Relaxed surfaces of Cd2Si2AsP3 (C2)

Miller indices refer to the conventional cell with roughly a = 12.0 Å, b = 5.7 Å, c = 5.8 Å, beta = 118.2°. A slab's termination, or an adsorbate's site, needn't be the most stable one. Unless it was free, the lattice is the bulk crystal's, which may come from another functional.

A (30-1) slab (5 As, 10 Cd, 15 P and 10 Si atoms), relaxed in r2SCAN:
40
Lattice="5.7301 0 0 0 15.7379 0 0 0 22.5148" pbc="T T F"
P 1.327 10.605 6.932
As 1.109 14.227 7.104
P 1.795 6.387 7.166
P 1.44 2.1 7.505
Cd 0.332 4.433 7.691
Cd 0.317 8.376 7.671
Si 0.281 12.195 7.88
Si 0.178 0.386 8.048
Cd 2.706 10.162 9.142
P 4.093 0.451 9.234
As 3.946 4.285 9.242
Si 2.637 6.291 9.19
Si 2.74 2.281 9.33
Cd 2.71 14.029 9.3
P 4.126 8.011 9.37
P 4.399 12.12 9.402
P 1.305 6.326 11.07
Cd 5.674 4.151 11.222
Si 5.519 8.027 11.154
Cd 5.674 0.118 11.292
P 1.565 2.135 11.257
As 1.074 10.004 11.257
Si 5.519 11.981 11.361
P 1.305 13.682 11.445
P 4.399 7.888 13.113
P 4.126 11.997 13.145
Si 2.74 1.989 13.185
Cd 2.71 5.979 13.215
P 4.093 3.819 13.281
Si 2.637 13.717 13.325
As 3.946 15.723 13.273
Cd 2.706 9.845 13.373
Si 0.178 3.884 14.467
Si 0.281 7.813 14.635
Cd 0.317 11.632 14.844
Cd 0.332 15.575 14.824
P 1.44 2.169 15.01
P 1.795 13.621 15.349
As 1.109 5.78 15.411
P 1.327 9.403 15.583

A (30-1) slab with CO added as an adsorbate (10 As, 1 C, 20 Cd, 1 O, 30 P and 20 Si atoms), relaxed in r2SCAN with the first 46 atoms held:
82
Lattice="11.4603 0 0 0 15.7379 0 0 0 22.5148" pbc="T T F"
P 1.327 10.605 5.682
P 7.057 10.605 5.682
P 1.795 6.387 5.916
P 7.525 6.387 5.916
As 1.109 14.227 5.854
As 6.839 14.227 5.854
P 1.44 2.1 6.255
P 7.17 2.1 6.255
Cd 0.332 4.433 6.441
Cd 6.062 4.433 6.441
Cd 0.317 8.376 6.421
Cd 6.047 8.376 6.421
Si 0.281 12.195 6.63
Si 6.011 12.195 6.63
Si 0.178 0.386 6.798
Si 5.908 0.386 6.798
Si 2.637 6.291 7.94
Si 8.367 6.291 7.94
Cd 2.706 10.162 7.892
Cd 8.436 10.162 7.892
P 4.093 0.451 7.984
P 9.823 0.451 7.984
As 3.946 4.285 7.992
As 9.677 4.285 7.992
Cd 2.71 14.029 8.05
Cd 8.44 14.029 8.05
Si 2.74 2.281 8.08
Si 8.47 2.281 8.08
P 4.126 8.011 8.12
P 9.857 8.011 8.12
P 4.399 12.12 8.152
P 10.129 12.12 8.152
P 1.305 6.326 9.82
P 7.035 6.326 9.82
Si 5.519 8.027 9.904
Si 11.249 8.027 9.904
Cd 5.674 0.118 10.042
Cd 11.404 0.118 10.042
P 1.565 2.135 10.007
P 7.295 2.135 10.007
Cd 5.674 4.151 9.972
Cd 11.404 4.151 9.972
As 1.074 10.004 10.007
As 6.804 10.004 10.007
Si 5.519 11.981 10.111
Si 11.249 11.981 10.111
P 1.306 13.684 10.195
P 7.035 13.683 10.195
P 4.36 7.895 11.833
Si 2.743 1.995 11.936
Si 8.471 1.991 11.933
P 10.132 7.902 11.863
P 4.131 12.011 11.902
P 9.849 11.989 11.886
P 4.098 3.826 12.034
P 9.824 3.823 12.031
Cd 2.696 5.974 11.96
Cd 8.45 5.995 11.954
As 3.95 15.73 12.027
As 9.678 15.724 12.022
Cd 2.705 9.866 12.105
Si 2.638 13.725 12.073
Si 8.37 13.717 12.072
Cd 8.415 9.842 12.165
Si 0.179 3.877 13.213
Si 5.908 3.894 13.231
Si 0.285 7.812 13.378
Si 5.822 7.851 13.518
Cd 0.314 11.645 13.579
Cd 6.03 11.653 13.631
Cd 0.329 15.579 13.575
Cd 6.069 15.589 13.574
P 1.445 2.17 13.762
P 7.182 2.183 13.763
As 6.858 5.793 14.13
P 1.795 13.627 14.099
P 7.532 13.635 14.1
As 1.101 5.78 14.164
P 1.33 9.411 14.317
P 7.055 9.44 14.342
C 4.607 7.781 15.025
O 4.155 7.72 16.061

A (30-1) slab with CO added as an adsorbate (10 As, 1 C, 20 Cd, 1 O, 30 P and 20 Si atoms), relaxed in r2SCAN with the first 46 atoms held:
82
Lattice="11.4603 0 0 0 15.7379 0 0 0 22.5148" pbc="T T F"
P 1.327 10.605 5.682
P 7.057 10.605 5.682
P 1.795 6.387 5.916
P 7.525 6.387 5.916
As 1.109 14.227 5.854
As 6.839 14.227 5.854
P 1.44 2.1 6.255
P 7.17 2.1 6.255
Cd 0.332 4.433 6.441
Cd 6.062 4.433 6.441
Cd 0.317 8.376 6.421
Cd 6.047 8.376 6.421
Si 0.281 12.195 6.63
Si 6.011 12.195 6.63
Si 0.178 0.386 6.798
Si 5.908 0.386 6.798
Si 2.637 6.291 7.94
Si 8.367 6.291 7.94
Cd 2.706 10.162 7.892
Cd 8.436 10.162 7.892
P 4.093 0.451 7.984
P 9.823 0.451 7.984
As 3.946 4.285 7.992
As 9.677 4.285 7.992
Cd 2.71 14.029 8.05
Cd 8.44 14.029 8.05
Si 2.74 2.281 8.08
Si 8.47 2.281 8.08
P 4.126 8.011 8.12
P 9.857 8.011 8.12
P 4.399 12.12 8.152
P 10.129 12.12 8.152
P 1.305 6.326 9.82
P 7.035 6.326 9.82
Si 5.519 8.027 9.904
Si 11.249 8.027 9.904
Cd 5.674 0.118 10.042
Cd 11.404 0.118 10.042
P 1.565 2.135 10.007
P 7.295 2.135 10.007
Cd 5.674 4.151 9.972
Cd 11.404 4.151 9.972
As 1.074 10.004 10.007
As 6.804 10.004 10.007
Si 5.519 11.981 10.111
Si 11.249 11.981 10.111
P 1.303 13.685 10.194
P 7.035 13.682 10.195
Si 2.74 1.991 11.935
Si 8.471 1.991 11.935
P 4.399 7.891 11.864
P 10.129 7.905 11.866
P 4.13 12.002 11.89
P 9.853 11.998 11.894
P 4.092 3.823 12.029
P 9.824 3.824 12.03
Cd 2.711 5.983 11.965
Cd 8.448 5.99 11.963
As 3.949 15.726 12.027
As 9.674 15.719 12.025
Cd 2.713 9.851 12.116
Cd 8.412 9.862 12.136
Si 2.642 13.716 12.065
Si 8.36 13.713 12.078
Si 0.178 3.887 13.216
Si 5.91 3.891 13.212
Si 0.283 7.814 13.384
Si 6.009 7.823 13.391
Cd 0.312 11.629 13.586
Cd 0.329 15.582 13.576
Cd 6.072 15.586 13.572
Cd 5.934 11.668 13.721
P 1.442 2.173 13.76
P 7.174 2.18 13.759
P 1.792 13.62 14.091
P 7.519 13.623 14.102
As 1.109 5.783 14.163
As 6.84 5.788 14.156
P 1.333 9.407 14.327
P 7.046 9.417 14.334
C 4.385 11.823 15.756
O 3.989 11.776 16.807

A (30-1) slab with CO added as an adsorbate (10 As, 1 C, 20 Cd, 1 O, 30 P and 20 Si atoms), relaxed in r2SCAN with the first 46 atoms held:
82
Lattice="11.4603 0 0 0 15.7379 0 0 0 22.5148" pbc="T T F"
P 1.327 10.605 5.682
P 7.057 10.605 5.682
P 1.795 6.387 5.916
P 7.525 6.387 5.916
As 1.109 14.227 5.854
As 6.839 14.227 5.854
P 1.44 2.1 6.255
P 7.17 2.1 6.255
Cd 0.332 4.433 6.441
Cd 6.062 4.433 6.441
Cd 0.317 8.376 6.421
Cd 6.047 8.376 6.421
Si 0.281 12.195 6.63
Si 6.011 12.195 6.63
Si 0.178 0.386 6.798
Si 5.908 0.386 6.798
Si 2.637 6.291 7.94
Si 8.367 6.291 7.94
Cd 2.706 10.162 7.892
Cd 8.436 10.162 7.892
P 4.093 0.451 7.984
P 9.823 0.451 7.984
As 3.946 4.285 7.992
As 9.677 4.285 7.992
Cd 2.71 14.029 8.05
Cd 8.44 14.029 8.05
Si 2.74 2.281 8.08
Si 8.47 2.281 8.08
P 4.126 8.011 8.12
P 9.857 8.011 8.12
P 4.399 12.12 8.152
P 10.129 12.12 8.152
P 1.305 6.326 9.82
P 7.035 6.326 9.82
Si 5.519 8.027 9.904
Si 11.249 8.027 9.904
Cd 5.674 0.118 10.042
Cd 11.404 0.118 10.042
P 1.565 2.135 10.007
P 7.295 2.135 10.007
Cd 5.674 4.151 9.972
Cd 11.404 4.151 9.972
As 1.074 10.004 10.007
As 6.804 10.004 10.007
Si 5.519 11.981 10.111
Si 11.249 11.981 10.111
P 1.305 13.683 10.195
P 7.033 13.683 10.193
Si 2.744 1.983 11.931
Si 8.462 1.986 11.938
P 4.398 7.892 11.864
P 10.129 7.892 11.864
P 4.126 11.999 11.894
P 9.855 12.009 11.897
P 4.092 3.82 12.031
P 9.821 3.817 12.033
Cd 2.712 5.981 11.964
Cd 8.443 5.981 11.965
As 3.964 15.724 12.017
As 9.672 15.724 12.022
Cd 2.705 9.849 12.124
Cd 8.44 9.854 12.124
Si 2.646 13.727 12.067
Si 8.355 13.727 12.077
Si 0.178 3.885 13.216
Si 5.909 3.882 13.216
Si 0.279 7.817 13.387
Si 6.01 7.815 13.386
Cd 0.318 11.639 13.592
Cd 6.05 11.633 13.591
Cd 0.327 15.581 13.566
Cd 5.985 15.58 13.732
P 1.443 2.17 13.756
P 7.164 2.166 13.759
P 1.8 13.633 14.094
P 7.518 13.627 14.1
As 1.108 5.783 14.16
As 6.836 5.781 14.159
P 1.324 9.409 14.334
P 7.057 9.404 14.331
C 4.565 0.069 15.869
O 3.899 0.174 16.767

A (30-1) slab (10 As, 20 Cd, 30 P and 20 Si atoms), relaxed in HSE06+D4 with the first 46 atoms held:
80
Lattice="11.4603 0 0 0 15.7379 0 0 0 22.5148" pbc="T T F"
P 1.327 10.605 5.682
P 7.057 10.605 5.682
P 1.795 6.387 5.916
P 7.525 6.387 5.916
As 1.109 14.227 5.854
As 6.839 14.227 5.854
P 1.44 2.1 6.255
P 7.17 2.1 6.255
Cd 0.332 4.433 6.441
Cd 6.062 4.433 6.441
Cd 0.317 8.376 6.421
Cd 6.047 8.376 6.421
Si 0.281 12.195 6.63
Si 6.011 12.195 6.63
Si 0.178 0.386 6.798
Si 5.908 0.386 6.798
Si 2.637 6.291 7.94
Si 8.367 6.291 7.94
Cd 2.706 10.162 7.892
Cd 8.436 10.162 7.892
P 4.093 0.451 7.984
P 9.823 0.451 7.984
As 3.946 4.285 7.992
As 9.677 4.285 7.992
Cd 2.71 14.029 8.05
Cd 8.44 14.029 8.05
Si 2.74 2.281 8.08
Si 8.47 2.281 8.08
P 4.126 8.011 8.12
P 9.857 8.011 8.12
P 4.399 12.12 8.152
P 10.129 12.12 8.152
P 1.305 6.326 9.82
P 7.035 6.326 9.82
Si 5.519 8.027 9.904
Si 11.249 8.027 9.904
Cd 5.674 0.118 10.042
Cd 11.404 0.118 10.042
P 1.565 2.135 10.007
P 7.295 2.135 10.007
Cd 5.674 4.151 9.972
Cd 11.404 4.151 9.972
As 1.074 10.004 10.007
As 6.804 10.004 10.007
Si 5.519 11.981 10.111
Si 11.249 11.981 10.111
P 1.296 13.684 10.168
P 7.026 13.684 10.168
P 4.386 7.874 11.831
P 10.116 7.874 11.831
Si 2.745 1.976 11.908
Si 8.475 1.976 11.908
Cd 2.731 5.956 11.922
Cd 8.461 5.956 11.922
P 4.116 12 11.864
P 9.846 12 11.864
P 4.092 3.801 12.003
P 9.823 3.801 12.003
Si 2.63 13.717 12.026
Si 8.36 13.717 12.026
As 3.933 15.714 11.988
As 9.663 15.714 11.988
Cd 2.73 9.842 12.069
Cd 8.46 9.842 12.069
Si 0.174 3.863 13.18
Si 5.904 3.863 13.18
Si 0.279 7.798 13.325
Si 6.009 7.798 13.325
Cd 0.307 11.618 13.541
Cd 6.037 11.618 13.541
Cd 0.316 15.567 13.525
Cd 6.046 15.567 13.525
P 1.441 2.154 13.718
P 7.171 2.154 13.718
P 1.784 13.612 14.038
P 7.514 13.612 14.038
As 1.102 5.766 14.104
As 6.833 5.766 14.104
P 1.335 9.384 14.253
P 7.065 9.384 14.253

A (30-1) slab with CO added as an adsorbate (10 As, 1 C, 20 Cd, 1 O, 30 P and 20 Si atoms), relaxed in HSE06+D4 with the first 46 atoms held:
82
Lattice="11.4603 0 0 0 15.7379 0 0 0 22.5148" pbc="T T F"
P 1.327 10.605 5.682
P 7.057 10.605 5.682
P 1.795 6.387 5.916
P 7.525 6.387 5.916
As 1.109 14.227 5.854
As 6.839 14.227 5.854
P 1.44 2.1 6.255
P 7.17 2.1 6.255
Cd 0.332 4.433 6.441
Cd 6.062 4.433 6.441
Cd 0.317 8.376 6.421
Cd 6.047 8.376 6.421
Si 0.281 12.195 6.63
Si 6.011 12.195 6.63
Si 0.178 0.386 6.798
Si 5.908 0.386 6.798
Si 2.637 6.291 7.94
Si 8.367 6.291 7.94
Cd 2.706 10.162 7.892
Cd 8.436 10.162 7.892
P 4.093 0.451 7.984
P 9.823 0.451 7.984
As 3.946 4.285 7.992
As 9.677 4.285 7.992
Cd 2.71 14.029 8.05
Cd 8.44 14.029 8.05
Si 2.74 2.281 8.08
Si 8.47 2.281 8.08
P 4.126 8.011 8.12
P 9.857 8.011 8.12
P 4.399 12.12 8.152
P 10.129 12.12 8.152
P 1.305 6.326 9.82
P 7.035 6.326 9.82
Si 5.519 8.027 9.904
Si 11.249 8.027 9.904
Cd 5.674 0.118 10.042
Cd 11.404 0.118 10.042
P 1.565 2.135 10.007
P 7.295 2.135 10.007
Cd 5.674 4.151 9.972
Cd 11.404 4.151 9.972
As 1.074 10.004 10.007
As 6.804 10.004 10.007
Si 5.519 11.981 10.111
Si 11.249 11.981 10.111
P 1.297 13.685 10.169
P 7.027 13.684 10.168
P 4.353 7.871 11.8
P 10.122 7.88 11.831
Si 2.744 1.975 11.906
Si 8.478 1.974 11.902
Cd 2.721 5.94 11.914
Cd 8.464 5.967 11.918
P 4.124 12.01 11.868
P 9.839 11.983 11.852
P 4.097 3.797 12.012
P 9.823 3.799 12.009
Cd 2.739 9.856 12.045
Si 2.629 13.718 12.023
Si 8.362 13.709 12.021
As 3.933 15.714 11.991
As 9.663 15.708 11.985
Cd 8.432 9.827 12.122
Si 0.176 3.85 13.179
Si 5.909 3.864 13.189
Si 0.291 7.788 13.312
Si 5.831 7.822 13.45
Cd 0.31 11.614 13.519
Cd 0.315 15.556 13.522
Cd 6.055 15.568 13.52
Cd 6.027 11.628 13.573
P 1.444 2.144 13.717
P 7.183 2.156 13.716
P 1.786 13.603 14.037
P 7.525 13.614 14.037
As 1.1 5.758 14.104
As 6.851 5.768 14.075
P 1.35 9.379 14.232
P 7.052 9.412 14.272
C 4.584 7.74 14.96
O 4.097 7.673 15.969

A (30-1) slab with CO added as an adsorbate (10 As, 1 C, 20 Cd, 1 O, 30 P and 20 Si atoms), relaxed in HSE06+D4 with the first 46 atoms held:
82
Lattice="11.4603 0 0 0 15.7379 0 0 0 22.5148" pbc="T T F"
P 1.327 10.605 5.682
P 7.057 10.605 5.682
P 1.795 6.387 5.916
P 7.525 6.387 5.916
As 1.109 14.227 5.854
As 6.839 14.227 5.854
P 1.44 2.1 6.255
P 7.17 2.1 6.255
Cd 0.332 4.433 6.441
Cd 6.062 4.433 6.441
Cd 0.317 8.376 6.421
Cd 6.047 8.376 6.421
Si 0.281 12.195 6.63
Si 6.011 12.195 6.63
Si 0.178 0.386 6.798
Si 5.908 0.386 6.798
Si 2.637 6.291 7.94
Si 8.367 6.291 7.94
Cd 2.706 10.162 7.892
Cd 8.436 10.162 7.892
P 4.093 0.451 7.984
P 9.823 0.451 7.984
As 3.946 4.285 7.992
As 9.677 4.285 7.992
Cd 2.71 14.029 8.05
Cd 8.44 14.029 8.05
Si 2.74 2.281 8.08
Si 8.47 2.281 8.08
P 4.126 8.011 8.12
P 9.857 8.011 8.12
P 4.399 12.12 8.152
P 10.129 12.12 8.152
P 1.305 6.326 9.82
P 7.035 6.326 9.82
Si 5.519 8.027 9.904
Si 11.249 8.027 9.904
Cd 5.674 0.118 10.042
Cd 11.404 0.118 10.042
P 1.565 2.135 10.007
P 7.295 2.135 10.007
Cd 5.674 4.151 9.972
Cd 11.404 4.151 9.972
As 1.074 10.004 10.007
As 6.804 10.004 10.007
Si 5.519 11.981 10.111
Si 11.249 11.981 10.111
P 1.297 13.683 10.171
P 7.027 13.683 10.171
P 4.388 7.856 11.834
P 10.114 7.855 11.83
Si 2.744 1.992 11.907
Si 8.462 1.977 11.913
P 4.12 3.787 11.945
Cd 2.734 5.928 11.92
Cd 8.43 5.947 11.935
P 4.118 11.997 11.861
P 9.85 11.994 11.859
P 9.815 3.8 12.014
Si 2.629 13.715 12.027
Si 8.36 13.708 12.025
As 3.926 15.718 11.991
As 9.656 15.714 11.991
Cd 2.74 9.832 12.064
Cd 8.471 9.833 12.066
Si 0.169 3.856 13.186
Si 0.282 7.789 13.317
Si 6.004 7.784 13.335
Si 5.794 3.791 13.375
Cd 0.316 11.603 13.533
Cd 6.049 11.589 13.523
Cd 6.042 15.523 13.52
Cd 0.311 15.551 13.522
P 1.434 2.143 13.715
P 7.183 2.101 13.742
P 1.785 13.601 14.039
P 7.522 13.58 14.037
As 1.1 5.757 14.103
As 6.844 5.774 14.133
P 1.34 9.371 14.249
P 7.08 9.364 14.251
C 4.77 3.645 15.025
O 4.142 3.676 15.954
